Relaxed point defects in LuAuMg2O4 (P-3m1)

Each is one defect in a periodic cell, named by the atoms that it adds and removes. Nearby atoms may have rearranged, and its site needn't be the most stable one. Unless it was free, the lattice is the bulk crystal's, which may come from another functional.

Lu in place of one O atom (Au9Lu10Mg18O35, charge +4, atomic moments summing to 0.7 μB), loosely relaxed in r2SCAN:
72
Lattice="10.0444 0 0 5.0222 8.6987 0 0 0 11.1788" pbc="T T T"
Lu 5.027 2.997 0.002
Lu 8.369 3.004 0.155
Lu 11.727 3.003 0.16
O 3.387 1.976 1.111
O 6.67 1.977 1.112
O 5.024 4.982 1.148
O 10.047 1.938 1.214
O 6.601 7.744 1.235
O 13.504 7.746 1.233
O 10.051 7.752 1.204
O 8.349 5.165 1.273
O 11.747 5.167 1.272
Mg 8.206 7.098 2.286
Mg 11.904 7.099 2.284
Lu 5.03 7.26 2.808
Mg 3.342 1.74 3.047
Mg 6.718 1.743 3.049
Mg 5.023 4.484 3.064
Mg 10.053 1.972 3.166
Mg 8.343 4.692 3.232
Mg 11.749 4.696 3.231
O 1.737 2.802 3.545
O 3.441 5.793 3.454
O 6.606 5.789 3.459
O 5.029 2.637 3.583
O 8.326 2.799 3.557
O 10.043 5.852 3.611
O 8.335 8.552 3.598
O 11.774 8.553 3.595
Mg 10.056 7.857 4.193
Au 10.062 0.163 5.326
Au 3.413 5.88 5.536
Au 6.62 5.875 5.542
Au 3.032 0.01 5.649
Au 7.027 0.015 5.649
Au 5.021 2.832 5.622
Au 1.692 2.874 5.611
Au 8.375 2.868 5.623
Au 10.034 5.697 5.692
O 10.049 0.107 7.639
O 11.708 2.984 7.648
O 6.681 5.863 7.595
O 13.403 5.868 7.591
O 3.286 0.079 7.687
O 6.762 0.086 7.685
O 5.022 2.978 7.653
O 8.388 2.982 7.656
O 10.04 5.824 7.722
Mg 5.022 1.033 8.038
Mg 5.021 6.885 8.037
Mg 1.631 1.069 8.146
Mg 8.42 1.066 8.148
Mg 3.342 3.933 8.118
Mg 6.703 3.929 8.119
Mg 8.344 6.828 8.095
Mg 11.738 6.832 8.089
Mg 10.048 3.898 8.231
O 5.028 1.068 10.026
O 5.026 6.873 10.026
O 1.678 1.133 10.121
O 8.377 1.132 10.122
O 3.309 3.931 10.111
O 6.743 3.932 10.111
O 8.357 6.879 10.074
O 11.737 6.881 10.07
O 10.05 3.92 10.209
Lu 10.049 0.13 11.049
Lu 3.373 0.16 11.035
Lu 6.68 0.158 11.037
Lu 6.671 5.869 11.048
Lu 13.422 5.871 11.043
Lu 10.049 5.907 11.095

Lu in place of one O atom (Au9Lu10Mg18O35, charge -2, atomic moments summing to 0.4 μB), loosely relaxed in r2SCAN:
72
Lattice="10.0444 0 0 5.0222 8.6987 0 0 0 11.1788" pbc="T T T"
Lu 1.735 2.938 0.01
Lu 6.696 5.8 0.035
Lu 3.393 0.029 0.06
Lu 5.033 2.919 0.08
Lu 3.369 5.803 0.08
Lu 10.091 5.827 0.063
O 6.822 2.043 0.923
O 8.38 4.782 0.949
O 6.655 7.768 0.947
O 13.549 7.791 0.925
O 10.132 7.788 1.011
O 3.338 1.957 1.17
O 11.734 4.818 1.171
O 5.055 4.854 1.161
Lu 8.654 1.137 1.674
O 6.966 0.158 2.936
Mg 8.428 4.748 2.918
Mg 6.649 7.825 2.917
Mg 10.223 7.84 2.992
O 10.023 0.198 3.106
Mg 3.283 1.931 3.095
O 8.529 2.784 3.111
Mg 5.051 4.849 3.082
Mg 11.685 4.782 3.096
Mg 6.647 2.033 3.321
Mg 13.455 7.64 3.303
O 6.756 5.834 3.382
O 10.041 5.831 3.414
O 8.39 8.682 3.417
O 4.936 2.937 3.501
O 3.34 5.709 3.5
O 11.689 2.885 3.639
Mg 9.987 1.898 4.173
Au 10.05 5.831 5.511
Au 6.806 5.858 5.452
Au 8.384 8.687 5.512
Au 4.939 2.939 5.597
Au 3.35 5.715 5.596
Au 11.284 8.474 5.625
Au 1.852 3.007 5.694
Au 7.721 2.293 5.785
Au 14.18 8.463 5.777
O 6.749 5.831 7.516
O 3.369 0.006 7.599
O 10.063 5.824 7.598
O 1.739 2.941 7.736
O 4.973 2.915 7.665
O 3.337 5.755 7.664
Mg 6.681 3.892 7.99
Mg 5.036 6.746 7.987
Mg 1.749 0.999 8.091
Mg 5.077 0.965 8.09
Mg 10.109 3.924 8.092
Mg 8.396 6.782 8.101
Mg 11.745 6.82 8.093
Mg 8.443 1.014 8.19
Mg 3.384 3.891 8.248
O 8.412 2.994 8.325
O 5.118 8.692 8.324
O 6.782 0.053 8.488
O 6.459 4.006 9.958
O 5.024 6.495 9.958
O 1.866 1.086 10.063
O 4.895 1.085 10.073
O 10.243 3.98 10.063
O 11.756 6.603 10.076
O 8.391 6.78 10.06
O 3.35 3.87 10.167
O 8.54 1.068 10.36
Lu 8.306 3.163 10.536
Lu 5.213 8.517 10.535
Lu 11.673 8.678 10.73

Lu in place of one Mg atom (Au9Lu10Mg17O36, charge +1), loosely relaxed in r2SCAN:
72
Lattice="10.0444 0 0 5.0222 8.6987 0 0 0 11.1788" pbc="T T T"
O 3.343 1.934 1.097
O 6.704 1.934 1.097
O 10.047 1.933 1.138
O 5.022 4.833 1.1
O 8.373 4.826 1.095
O 11.718 4.827 1.094
O 6.692 7.739 1.097
O 10.045 7.733 1.102
O 13.399 7.739 1.097
Mg 3.425 1.927 3.032
Mg 6.631 1.926 3.032
Mg 5.025 4.834 3.048
Mg 8.344 4.894 3.031
Mg 11.751 4.899 3.03
Mg 6.738 7.677 3.033
Mg 13.354 7.678 3.032
Mg 10.046 7.732 3.051
Lu 10.054 1.937 3.234
O 3.343 0.005 3.52
O 6.704 0.003 3.522
O 5.029 2.917 3.549
O 3.366 5.793 3.547
O 6.686 5.791 3.544
O 10.047 5.79 3.52
O 1.83 2.988 3.557
O 8.229 2.981 3.558
O 5.023 8.533 3.558
Au 3.345 0.001 5.58
Au 6.699 0 5.581
Au 1.758 2.946 5.619
Au 5.026 2.909 5.603
Au 8.295 2.936 5.619
Au 3.358 5.797 5.601
Au 6.693 5.798 5.598
Au 10.044 5.791 5.579
Au 5.017 8.616 5.619
O 3.345 0 7.633
O 6.696 5.8 7.648
O 10.042 5.797 7.632
O 11.716 8.698 7.633
O 1.68 2.903 7.655
O 5.022 2.9 7.653
O 8.364 2.9 7.654
O 3.348 5.8 7.651
O 5.019 8.695 7.654
Mg 1.677 0.964 8.117
Mg 5.019 0.963 8.114
Mg 8.362 0.962 8.119
Mg 3.357 3.872 8.127
Mg 6.687 3.872 8.125
Mg 10.043 3.869 8.117
Mg 5.022 6.756 8.124
Mg 8.371 6.766 8.113
Mg 11.714 6.765 8.113
O 1.668 0.97 10.068
O 5.023 0.968 10.065
O 8.378 0.97 10.068
O 3.352 3.869 10.07
O 6.696 3.869 10.069
O 10.046 3.858 10.068
O 5.024 6.765 10.067
O 8.368 6.766 10.065
O 11.721 6.766 10.064
Lu 1.693 2.908 11.138
Lu 8.354 2.908 11.139
Lu 5.022 8.679 11.137
Lu 5.024 2.9 11.173
Lu 3.351 5.802 11.171
Lu 6.695 5.801 11.174
Lu 10.045 5.804 11.165
Lu 8.374 8.698 11.166
Lu 11.717 8.697 11.166

Lu in place of one Au atom (Au8Lu10Mg18O36, charge +2), loosely relaxed in r2SCAN:
72
Lattice="10.0444 0 0 5.0222 8.6987 0 0 0 11.1788" pbc="T T T"
Lu 8.37 2.905 0.001
Lu 6.701 5.792 -0.001
Lu 10.048 5.798 0.019
O 3.36 1.937 1.105
O 6.692 1.935 1.105
O 10.047 1.939 1.08
O 5.024 4.821 1.106
O 8.367 4.828 1.127
O 11.731 4.827 1.125
O 6.707 7.727 1.081
O 10.048 7.739 1.126
O 13.388 7.726 1.075
Mg 3.36 1.935 3.035
Mg 6.696 1.936 3.035
Mg 10.052 1.954 2.972
Mg 5.029 4.823 3.036
Mg 6.72 7.722 2.973
Mg 13.38 7.719 2.963
Mg 8.378 4.833 3.06
Mg 11.726 4.831 3.058
Mg 10.05 7.732 3.059
O 5.026 8.698 3.505
O 3.326 0.001 3.554
O 1.669 2.873 3.556
O 5.028 2.897 3.554
O 8.388 2.876 3.557
O 3.369 5.822 3.555
O 6.688 5.82 3.557
O 10.052 5.799 3.557
O 11.754 8.697 3.555
Au 3.208 0.011 5.589
Au 1.617 2.777 5.59
Au 8.429 2.796 5.589
Au 5.016 2.893 5.587
Au 10.049 5.806 5.591
Au 6.636 5.902 5.59
Au 13.45 5.924 5.589
Au 11.861 8.69 5.589
Lu 15.02 8.689 5.586
O 1.661 2.872 7.623
O 5.024 2.896 7.621
O 8.386 2.876 7.621
O 3.364 5.823 7.622
O 6.688 5.82 7.621
O 10.048 5.798 7.626
O 8.342 8.696 7.623
O 11.751 8.695 7.623
O 5.022 8.696 7.666
Mg 5.021 0.962 8.118
Mg 3.349 3.862 8.118
Mg 6.697 3.864 8.118
Mg 10.047 3.871 8.143
Mg 8.379 6.76 8.145
Mg 11.715 6.759 8.145
Mg 1.69 0.972 8.208
Mg 8.354 0.977 8.213
Mg 5.027 6.742 8.21
O 1.685 0.97 10.101
O 5.027 0.957 10.05
O 8.365 0.972 10.102
O 3.344 3.869 10.05
O 6.708 3.869 10.051
O 10.047 3.874 10.074
O 5.027 6.755 10.1
O 8.382 6.759 10.076
O 11.714 6.759 10.075
Lu 3.358 0 11.176
Lu 6.692 -0.001 11.176
Lu 1.681 2.903 11.177
Lu 5.026 2.898 11.158
Lu 3.351 5.792 11.175
Lu 5.026 8.697 11.174

Lu in place of one Au atom (Au8Lu10Mg18O36, charge +1, atomic moments summing to 0.6 μB), loosely relaxed in r2SCAN:
72
Lattice="10.0444 0 0 5.0222 8.6987 0 0 0 11.1788" pbc="T T T"
Lu 8.362 2.911 0
Lu 3.341 5.784 0.003
Lu 6.706 5.783 0.002
Lu 10.048 5.8 0.011
Lu 5.023 8.695 0.001
Lu 8.392 8.697 -0.001
Lu 11.705 8.696 0.002
O 3.355 1.934 1.102
O 6.693 1.935 1.104
O 10.048 1.944 1.072
O 5.025 4.826 1.105
O 8.373 4.831 1.124
O 11.719 4.831 1.123
O 6.71 7.725 1.073
O 10.047 7.73 1.123
O 13.384 7.724 1.077
Mg 3.357 1.935 3.041
Mg 6.695 1.935 3.042
Mg 10.053 1.954 2.977
Mg 5.026 4.827 3.042
Mg 6.721 7.727 2.98
Mg 13.378 7.722 2.984
Mg 8.376 4.833 3.064
Mg 11.725 4.832 3.064
Mg 10.049 7.735 3.065
O 0.006 0.001 3.49
O 3.339 0.001 3.531
O 6.714 0.002 3.532
O 1.671 2.887 3.532
O 5.026 2.899 3.542
O 8.384 2.884 3.538
O 3.362 5.811 3.533
O 6.692 5.815 3.538
O 10.049 5.799 3.546
Au 3.236 0.003 5.589
Au 1.627 2.792 5.588
Au 8.432 2.795 5.588
Au 5.02 2.89 5.586
Au 10.055 5.801 5.591
Au 3.407 5.902 5.589
Au 6.645 5.896 5.588
Au 11.841 8.691 5.59
Lu 15.062 8.696 5.589
O 1.665 2.884 7.645
O 5.022 2.897 7.632
O 8.38 2.882 7.638
O 3.356 5.809 7.646
O 6.688 5.812 7.639
O 10.045 5.797 7.636
O 8.357 8.694 7.647
O 11.732 8.696 7.647
O 5.021 8.695 7.689
Mg 5.022 0.962 8.113
Mg 3.346 3.863 8.112
Mg 6.696 3.863 8.112
Mg 10.046 3.869 8.136
Mg 8.377 6.761 8.135
Mg 11.715 6.761 8.135
Mg 1.693 0.972 8.193
Mg 8.35 0.971 8.199
Mg 5.02 6.742 8.199
O 1.686 0.971 10.102
O 5.026 0.967 10.055
O 8.362 0.972 10.104
O 3.353 3.866 10.054
O 6.699 3.866 10.052
O 10.045 3.871 10.074
O 5.025 6.751 10.104
O 8.376 6.76 10.074
O 11.717 6.762 10.074
Lu 1.687 2.915 11.177
Lu 5.025 2.899 11.169

Mg in place of one O atom (Au9Lu9Mg19O35, charge +2), relaxed in r2SCAN:
72
Lattice="10.0444 0 0 5.0222 8.6987 0 0 0 11.1788" pbc="T T T"
Lu 5.024 2.902 0.045
Lu 3.357 0.019 0.073
Lu 6.689 0.019 0.067
Lu 1.693 2.899 0.074
Lu 8.358 2.899 0.073
Lu 3.359 5.785 0.067
Lu 6.689 5.789 0.073
O 8.398 4.85 1.15
O 11.693 4.852 1.144
O 10.047 7.702 1.142
O 10.048 1.828 1.236
O 3.355 1.938 1.169
O 6.696 1.936 1.17
O 5.024 4.834 1.17
O 6.605 7.79 1.232
O 13.498 7.794 1.214
Mg 0.006 0.004 1.829
Mg 3.391 1.958 3.112
Mg 6.67 1.95 3.115
Mg 5.023 4.805 3.115
Mg 8.379 4.837 3.086
Mg 11.704 4.84 3.079
Mg 10.044 7.715 3.076
Mg 10.052 2.297 3.188
Mg 13.072 7.549 3.154
Mg 7.018 7.557 3.182
O 3.444 0.038 3.575
O 6.607 0.026 3.57
O 5.032 2.908 3.632
O 1.754 2.962 3.579
O 8.306 2.957 3.588
O 3.325 5.713 3.573
O 6.715 5.716 3.586
O 10.042 5.797 3.598
Au 15.051 8.684 4.553
Au 3.397 0.024 5.624
Au 1.717 2.931 5.628
Au 8.35 2.925 5.636
Au 6.711 5.776 5.635
Au 13.369 5.778 5.623
Au 11.684 8.695 5.62
Au 5.031 2.908 5.682
Au 10.042 5.798 5.664
O 5.029 2.906 7.736
O 8.372 2.933 7.667
O 11.728 2.932 7.662
O 6.725 5.788 7.666
O 10.044 5.801 7.723
O 13.366 5.788 7.657
O 8.401 8.694 7.659
O 11.693 8.686 7.655
Mg 1.739 1.006 8.035
Mg 8.308 1.005 8.028
Mg 5.023 6.696 8.028
O 0.001 0.003 8.074
Mg 5.026 0.971 8.196
Mg 3.352 3.871 8.196
Mg 6.703 3.872 8.202
Mg 10.049 3.864 8.175
Mg 8.369 6.775 8.175
Mg 11.72 6.77 8.173
O 1.809 1.046 10.03
O 8.232 1.05 10.023
O 5.024 6.606 10.022
O 5.024 0.95 10.147
O 10.047 3.809 10.134
O 3.333 3.878 10.148
O 8.322 6.799 10.134
O 11.769 6.797 10.132
O 6.719 3.881 10.154
Lu 10.041 0 10.256
Lu 10.044 5.799 11.152

Mg in place of one O atom (Au9Lu9Mg19O35, charge +4), loosely relaxed in r2SCAN:
72
Lattice="10.0444 0 0 5.0222 8.6987 0 0 0 11.1788" pbc="T T T"
Lu 5.054 2.914 0.099
Lu 3.375 5.825 0.096
Lu 6.73 5.822 0.066
O 8.403 4.734 1.047
O 6.623 7.816 1.047
O 3.292 1.981 1.053
O 11.731 4.764 1.052
O 5.052 4.854 1.137
O 10.087 7.76 1.075
O 6.944 1.914 1.194
O 13.497 7.964 1.194
Mg 8.374 0.976 2.259
Mg 3.251 1.924 3.006
Mg 8.378 4.788 3.009
Mg 11.66 4.757 3.007
Mg 10.044 7.735 3.039
Mg 6.658 7.768 3.009
Mg 5.024 4.838 3.08
Mg 13.361 7.471 3.241
Mg 6.45 2.039 3.252
O 3.329 0.005 3.482
O 6.814 0.07 3.451
O 9.885 0.083 3.477
O 8.358 2.727 3.479
O 4.839 2.948 3.525
O 3.295 5.623 3.525
O 6.709 5.811 3.453
O 10.037 5.783 3.481
O 1.679 2.905 3.625
Mg 10.131 1.988 4.128
Au 3.346 0.001 5.544
Au 6.748 5.833 5.511
Au 10.04 5.803 5.543
Au 6.736 0.024 5.554
Au 4.954 2.917 5.584
Au 8.196 2.912 5.609
Au 3.326 5.739 5.583
Au 4.943 8.547 5.606
Au 1.863 3.012 5.703
O 3.373 0.01 7.602
O 6.701 0.007 7.608
O 5.04 2.91 7.614
O 3.362 5.817 7.614
O 6.736 5.826 7.561
O 10.062 5.82 7.601
O 1.751 2.947 7.747
O 8.346 2.932 7.658
O 5.034 8.669 7.655
Mg 1.712 0.973 8.047
Mg 10.067 3.9 8.048
Mg 5.027 0.986 8.099
Mg 8.372 0.972 8.059
Mg 3.432 3.92 8.134
Mg 6.663 3.925 8.055
Mg 5.054 6.714 8.053
Mg 8.394 6.782 8.101
Mg 11.734 6.766 8.098
O 1.666 0.997 10.039
O 10.066 3.846 10.04
O 6.619 3.927 10.023
O 5.033 6.675 10.021
O 5.052 1.035 10.086
O 8.427 1.003 10.056
O 3.48 3.947 10.088
O 8.374 6.772 10.082
O 11.789 6.763 10.085
Lu 8.263 3.02 10.849
Lu 1.83 2.99 10.915
Lu 5.07 8.553 10.85
Lu 11.701 8.691 11.063
Lu 3.363 0.013 11.17
Lu 10.06 5.809 11.171

Mg in place of one O atom (Au9Lu9Mg19O35, charge -2), loosely relaxed in r2SCAN:
72
Lattice="10.0444 0 0 5.0222 8.6987 0 0 0 11.1788" pbc="T T T"
Lu 3.349 0.03 0.016
Lu 6.697 0.029 0.01
Lu 10.044 0.051 0.094
Lu 8.361 2.926 0.065
Lu 11.726 2.927 0.069
Lu 10.048 5.838 0.132
O 5.019 4.865 0.676
O 3.385 1.963 1.13
O 6.659 1.962 1.127
O 8.288 4.885 1.074
O 11.804 4.885 1.075
O 6.72 7.779 1.09
O 13.369 7.781 1.085
O 10.04 1.975 1.235
O 10.047 7.804 1.177
Mg 5.013 4.731 2.527
Mg 8.22 4.931 3.045
Mg 11.864 4.924 3.046
Mg 6.761 7.685 3.005
Mg 13.328 7.696 2.999
Mg 3.361 1.941 3.061
Mg 6.682 1.947 3.057
Mg 10.046 7.746 3.096
Mg 10.037 2.117 3.155
O 3.596 5.807 3.292
O 6.436 5.793 3.293
O 3.353 0.01 3.534
O 6.693 0.014 3.535
O 5.021 2.946 3.455
O 1.729 2.969 3.508
O 8.307 2.982 3.52
O 10.047 5.791 3.481
Mg 5.013 6.043 4.741
Au 10.054 0.077 5.011
Au 5.023 2.999 5.525
Au 3.311 0.014 5.601
Au 6.74 0.007 5.596
Au 1.658 2.864 5.576
Au 8.351 2.917 5.587
Au 10.056 5.789 5.585
Au 12.74 5.567 5.826
Au 7.37 5.787 5.815
O 10.044 0.017 7.492
O 6.719 0.023 7.648
O 5.023 2.923 7.591
O 8.396 2.886 7.64
O 11.675 2.862 7.635
O 3.336 0.032 7.657
O 10.051 5.797 7.667
Mg 1.616 0.938 8.141
Mg 8.43 0.95 8.134
Mg 5.028 0.985 8.092
Mg 3.318 3.897 8.085
Mg 6.715 3.907 8.089
Mg 5.028 6.837 8.148
Mg 10.043 3.871 8.185
Mg 8.372 6.782 8.173
Mg 11.729 6.776 8.164
O 3.374 5.827 8.429
O 6.68 5.826 8.437
O 5.024 0.943 10.029
O 3.28 3.683 10.024
O 6.758 3.685 10.029
O 1.656 1.006 10.104
O 8.389 1.009 10.097
O 10.045 3.895 10.136
O 8.537 6.87 10.113
O 11.553 6.87 10.105
O 5.023 7.018 10.106
Lu 6.71 5.818 10.756
Lu 13.375 5.816 10.751
Lu 5.019 2.868 11.05

Mg in place of one O atom (Au9Lu9Mg19O35, charge -4), loosely relaxed in r2SCAN:
72
Lattice="10.0444 0 0 5.0222 8.6987 0 0 0 11.1788" pbc="T T T"
Lu 3.354 0.043 0.02
Lu 6.708 0.044 0.02
Lu 10.049 5.866 0.05
Lu 10.053 0.07 0.092
Lu 8.379 2.94 0.075
Lu 1.717 2.969 0.393
O 5.032 4.879 0.699
O 11.827 5.112 0.983
O 3.549 1.891 1.13
O 6.67 1.978 1.126
O 8.305 4.927 1.073
O 6.723 7.763 1.105
O 13.375 7.794 1.083
O 10.062 7.8 1.158
O 9.911 1.91 1.262
Mg 4.959 4.723 2.553
O 11.817 3.098 2.691
Mg 11.844 4.997 2.945
Mg 8.211 4.96 3.041
Mg 6.73 7.663 3.028
Mg 13.346 7.735 3
Mg 3.298 1.978 3.08
Mg 6.683 1.987 3.053
Mg 10.029 7.777 3.076
Mg 10.122 2.286 3.174
O 3.549 5.841 3.283
O 6.402 5.761 3.309
O 3.33 0.011 3.516
O 6.682 0.044 3.509
O 5.006 2.936 3.473
O 8.294 3.032 3.52
O 10.045 5.828 3.468
Mg 4.898 6.067 4.77
Au 10.059 0.033 4.935
Au 11.287 2.384 5.549
Au 3.287 0.045 5.607
Au 6.746 0.05 5.565
Au 5.016 3.013 5.568
Au 8.351 2.986 5.621
Au 10.123 5.766 5.585
Au 12.747 4.855 5.71
Au 7.379 5.848 5.768
O 0.017 0.01 7.608
O 6.75 0.02 7.608
O 3.341 0.031 7.686
O 5.048 2.902 7.667
O 8.415 2.914 7.698
O 10.087 5.781 7.689
O 1.66 2.861 7.882
Mg 5.043 0.962 8.089
Mg 8.454 0.969 8.138
Mg 6.73 3.909 8.097
Mg 8.376 6.767 8.132
Mg 11.769 6.759 8.102
Mg 1.628 0.976 8.242
Mg 3.3 3.833 8.187
Mg 5.045 6.837 8.167
Mg 10.112 3.845 8.269
O 3.394 5.803 8.356
O 6.683 5.819 8.433
O 5.047 0.944 10.018
O 6.775 3.713 10.041
O 11.576 6.931 10.034
O 8.38 1.023 10.095
O 3.263 3.716 10.143
O 8.52 6.894 10.077
O 5.035 7.019 10.112
O 1.674 1.049 10.227
O 10.073 3.89 10.233
Lu 13.373 5.836 10.736
Lu 6.716 5.828 10.771
Lu 5.034 2.877 11.036

Mg in place of one O atom (Au9Lu9Mg19O35, charge +1, atomic moments summing to 0.4 μB), loosely relaxed in r2SCAN:
72
Lattice="10.0444 0 0 5.0222 8.6987 0 0 0 11.1788" pbc="T T T"
Lu 5.025 2.903 0.045
Lu 3.352 0.018 0.071
Lu 6.695 0.016 0.068
Lu 1.69 2.896 0.07
Lu 8.358 2.896 0.068
Lu 3.362 5.792 0.069
Lu 6.685 5.793 0.07
O 8.399 4.851 1.14
O 11.694 4.85 1.138
O 10.045 7.703 1.137
O 10.046 1.828 1.205
O 3.355 1.939 1.169
O 6.696 1.937 1.169
O 5.024 4.832 1.172
O 6.606 7.789 1.205
O 13.493 7.792 1.198
Mg 0.005 0.004 1.842
Mg 6.677 1.949 3.116
Mg 3.379 1.952 3.115
Mg 5.025 4.812 3.119
Mg 8.385 4.843 3.081
Mg 11.703 4.844 3.077
Mg 10.044 7.715 3.076
Mg 10.05 2.223 3.22
Mg 6.942 7.597 3.224
Mg 13.143 7.59 3.205
O 3.436 0.029 3.566
O 6.611 0.023 3.559
O 5.029 2.905 3.62
O 1.743 2.964 3.566
O 8.313 2.963 3.571
O 3.325 5.718 3.565
O 6.721 5.722 3.575
O 10.045 5.8 3.589
Au 10.024 0.004 4.673
Au 3.392 0.012 5.62
Au 6.664 0.004 5.615
Au 1.706 2.931 5.621
Au 8.357 2.921 5.628
Au 3.334 5.775 5.62
Au 6.709 5.776 5.63
Au 5.026 2.904 5.675
Au 10.045 5.801 5.661
O 5.026 2.902 7.734
O 8.37 2.931 7.67
O 11.727 2.933 7.664
O 6.723 5.784 7.67
O 10.046 5.801 7.725
O 13.369 5.782 7.663
O 8.404 8.69 7.662
O 11.692 8.688 7.66
Mg 1.717 0.992 8.008
Mg 8.333 0.989 8.005
Mg 5.023 6.72 8.01
O 0.004 0 8.148
Mg 5.026 0.968 8.191
Mg 3.35 3.869 8.192
Mg 6.701 3.868 8.193
Mg 10.048 3.862 8.166
Mg 8.368 6.772 8.167
Mg 11.724 6.77 8.164
O 1.819 1.051 10.026
O 8.227 1.051 10.023
O 5.023 6.6 10.025
O 5.025 0.953 10.145
O 10.047 3.816 10.127
O 3.336 3.878 10.146
O 6.715 3.879 10.147
O 8.326 6.795 10.128
O 11.767 6.795 10.126
Lu 0 0 10.281
Lu 10.047 5.801 11.151

Mg in place of one O atom (Au9Lu9Mg19O35, charge +3, atomic moments summing to 0.4 μB), loosely relaxed in r2SCAN:
72
Lattice="10.0444 0 0 5.0222 8.6987 0 0 0 11.1788" pbc="T T T"
Lu 6.714 5.815 0.039
Lu 5.049 2.908 0.075
Lu 3.367 5.827 0.077
O 8.386 4.76 1.037
O 6.638 7.788 1.038
O 3.331 1.953 1.085
O 5.043 4.848 1.13
O 11.726 4.812 1.083
O 10.071 7.75 1.077
O 6.907 1.9 1.183
O 13.468 7.938 1.183
Mg 8.562 1.081 2.089
Mg 3.294 1.923 3.029
Mg 8.372 4.784 2.994
Mg 11.679 4.797 3.028
Mg 10.035 7.731 3.037
Mg 6.65 7.768 2.994
Mg 5.026 4.839 3.075
Mg 6.492 1.998 3.189
Mg 13.343 7.531 3.191
O 6.77 0.047 3.461
O 9.902 0.083 3.482
O 8.363 2.744 3.483
O 4.897 2.941 3.543
O 3.318 5.677 3.539
O 6.71 5.813 3.464
O 10.025 5.781 3.49
O 8.342 8.697 3.49
O 1.737 2.939 3.622
Mg 10.164 2.01 4.024
Au 6.711 0.009 5.546
Au 6.735 5.829 5.524
Au 10.027 5.8 5.549
Au 8.358 8.692 5.549
Au 4.975 2.919 5.602
Au 8.222 2.9 5.598
Au 3.34 5.755 5.598
Au 14.99 8.582 5.598
Au 1.868 3.014 5.69
O 3.361 0.004 7.606
O 5.024 2.909 7.64
O 8.349 2.926 7.65
O 3.355 5.8 7.636
O 6.721 5.816 7.578
O 10.052 5.812 7.606
O 11.705 8.694 7.601
O 1.737 2.938 7.72
O 5.032 8.672 7.65
Mg 8.357 0.962 8.036
Mg 1.705 0.978 8.059
Mg 5.018 0.977 8.101
Mg 6.665 3.908 8.073
Mg 10.068 3.89 8.059
Mg 5.04 6.721 8.07
Mg 8.382 6.775 8.1
Mg 11.725 6.76 8.1
Mg 3.402 3.9 8.177
O 1.69 1.007 10.037
O 8.381 0.976 10.008
O 6.635 3.897 10.036
O 10.085 3.864 10.037
O 5.015 6.701 10.033
O 5.044 1.019 10.079
O 3.411 3.907 10.131
O 8.372 6.77 10.072
O 11.772 6.762 10.078
Lu 8.326 2.982 10.886
Lu 5.069 8.621 10.884
Lu 1.757 2.949 11.068
Lu 11.698 8.688 11.076
Lu 3.361 0.009 11.171
Lu 10.057 5.811 11.17

Mg in place of one O atom (Au9Lu9Mg19O35, charge -1, atomic moments summing to 0.7 μB), relaxed in r2SCAN:
72
Lattice="10.0444 0 0 5.0222 8.6987 0 0 0 11.1788" pbc="T T T"
Lu 3.351 0.033 0.006
Lu 6.693 0.027 0.002
Lu 10.052 0.045 0.035
Lu 8.368 2.924 0.031
Lu 11.73 2.925 0.072
Lu 10.058 5.828 0.115
O 4.978 4.844 0.779
O 13.39 7.754 1.028
O 3.392 1.952 1.121
O 6.671 1.97 1.103
O 8.324 4.86 1.14
O 11.802 4.889 1.068
O 6.709 7.78 1.145
O 10.026 1.95 1.204
O 10.041 7.795 1.156
Mg 4.996 4.705 2.63
Mg 13.33 7.714 2.943
Mg 6.688 1.947 3.04
Mg 11.864 4.925 3.041
Mg 3.362 1.933 3.054
Mg 10.037 2.111 3.125
Mg 8.269 4.914 3.098
Mg 6.766 7.717 3.07
Mg 10.057 7.75 3.08
O 3.583 5.842 3.309
O 6.456 5.793 3.393
O 3.377 0.014 3.548
O 6.708 0.016 3.507
O 5.022 2.919 3.482
O 1.725 2.96 3.495
O 8.313 2.966 3.537
O 10.066 5.802 3.492
Mg 4.915 6.14 4.771
Au 10.073 0.118 5.038
Au 5.015 2.993 5.548
Au 3.339 0.017 5.611
Au 6.745 0.006 5.569
Au 1.634 2.832 5.563
Au 8.339 2.917 5.599
Au 10.048 5.812 5.584
Au 12.727 5.45 5.844
Au 7.306 5.826 5.772
O 10.043 0.018 7.493
O 6.715 0.018 7.619
O 5.019 2.924 7.612
O 8.377 2.899 7.648
O 11.664 2.855 7.624
O 3.341 0.027 7.663
O 10.032 5.805 7.66
O 6.702 5.832 7.943
Mg 1.621 0.939 8.134
Mg 5.031 0.983 8.086
Mg 8.42 0.951 8.102
Mg 3.311 3.898 8.093
Mg 6.7 3.886 8.116
Mg 5.027 6.843 8.138
Mg 10.04 3.873 8.175
Mg 8.393 6.801 8.201
Mg 11.729 6.775 8.151
O 3.382 5.843 8.435
O 5.023 0.945 10.028
O 3.287 3.694 10.032
O 1.668 1.002 10.097
O 8.383 1.006 10.071
O 6.749 3.832 10.054
O 10.049 3.894 10.128
O 8.438 6.814 10.13
O 5.148 6.94 10.089
O 11.55 6.864 10.095
Lu 13.394 5.818 10.746
Lu 5.019 2.879 11.053
Lu 6.715 5.832 11.073
